Relaxed surfaces of ZnSbNi (F-43m)

Miller indices refer to the conventional cell with roughly a = 5.8 Å. A slab's termination, or an adsorbate's site, needn't be the most stable one. Unless it was free, the lattice is the bulk crystal's, which may come from another functional.

A (111) slab (5 Ni, 5 Sb and 5 Zn atoms), relaxed in r2SCAN with the first 7 atoms held:
15
Lattice="4.1589 0 0 -2.0795 3.6017 0 0 0 29.5609" pbc="T T F"
Ni 0 0 11.385
Zn 0 2.401 12.234
Sb 0 0 13.931
Ni 0 2.401 14.78
Zn 2.079 1.201 15.629
Sb 0 2.401 17.327
Ni 2.079 1.201 18.176
Sb 0 2.401 7.178
Ni 2.079 1.201 7.988
Zn 0 0 8.78
Sb 2.079 1.201 10.523
Zn 0 0 18.913
Sb 2.079 1.201 20.774
Ni 0 0 21.447
Zn 0 2.401 22.11

A (110) slab (7 Ni, 7 Sb and 7 Zn atoms), relaxed in r2SCAN:
21
Lattice="4.1589 0 0 0 5.8816 0 0 0 26.7568" pbc="T T F"
Sb 0 2.962 7.011
Zn 0 0.139 7.323
Ni 2.079 1.547 7.281
Zn 2.079 2.953 9.226
Ni 0 4.356 9.213
Sb 2.079 5.842 9.223
Ni 2.079 1.438 11.297
Sb 0 2.901 11.306
Zn 0 5.853 11.301
Zn 2.079 2.903 13.378
Ni 0 4.373 13.378
Sb 2.079 5.852 13.378
Ni 2.079 1.438 15.459
Sb 0 2.901 15.451
Zn 0 5.853 15.456
Zn 2.079 2.953 17.531
Ni 0 4.356 17.544
Sb 2.079 5.842 17.534
Zn 0 0.139 19.434
Ni 2.079 1.547 19.475
Sb 0 2.962 19.746

A (331) slab (10 Ni, 10 Sb and 10 Zn atoms), relaxed in r2SCAN with the first 12 atoms held:
30
Lattice="4.1589 0 0 2.0795 9.0642 0 0 0 27.0987" pbc="T T F"
Sb 4.159 3.816 11.188
Ni 2.079 2.385 11.525
Zn 4.159 0.954 11.863
Sb 2.079 7.156 12.537
Ni 4.159 5.725 12.875
Zn 2.079 4.294 13.212
Sb 2.079 1.431 13.887
Ni 0 0 14.224
Zn 4.159 7.633 14.561
Sb 4.159 4.771 15.236
Ni 2.079 3.339 15.573
Zn 4.159 1.908 15.911
Sb 4.161 2.78 7.133
Ni 2.082 1.499 7.654
Zn 4.161 0.109 7.976
Sb 2.079 6.24 8.383
Ni 4.162 4.754 8.773
Zn 2.083 3.417 9.162
Sb 2.08 0.438 9.896
Ni 2.081 8.057 10.203
Zn 4.161 6.618 10.424
Sb 2.078 8.119 16.596
Ni 4.159 6.682 16.911
Zn 2.08 5.334 17.188
Sb 2.081 2.381 18.037
Ni 4.161 1.002 18.2
Zn 4.16 8.629 18.502
Ni 2.08 4.523 19.409
Zn 4.16 3.248 19.527
Sb 4.158 5.986 19.458

A (100) slab (10 Ni, 10 Sb and 10 Zn atoms), relaxed in r2SCAN:
30
Lattice="5.8816 0 0 0 5.8816 0 0 0 28.984" pbc="T T F"
Ni 1.47 4.411 7.512
Sb 3.037 0.098 8.505
Sb 5.785 2.843 8.505
Zn 2.931 2.95 8.752
Zn 0.009 5.873 8.752
Ni 1.47 1.47 10.069
Ni 4.411 4.411 10.065
Zn 0.003 2.944 11.468
Zn 2.938 5.879 11.468
Sb 2.939 2.944 11.581
Sb 0.002 5.879 11.581
Ni 4.411 1.47 13.007
Ni 1.47 4.411 13.018
Sb 2.942 0 14.492
Zn 5.879 0 14.492
Zn 2.943 2.941 14.492
Sb 5.88 2.941 14.492
Ni 1.47 1.47 15.966
Ni 4.411 4.411 15.977
Sb 0.002 0.003 17.403
Sb 2.939 2.938 17.403
Zn 2.938 0.003 17.516
Zn 0.003 2.938 17.516
Ni 4.411 1.47 18.919
Ni 1.47 4.411 18.915
Zn 0.009 0.009 20.232
Zn 2.931 2.932 20.232
Sb 5.785 3.039 20.479
Sb 3.037 5.784 20.479
Ni 1.47 1.47 21.472
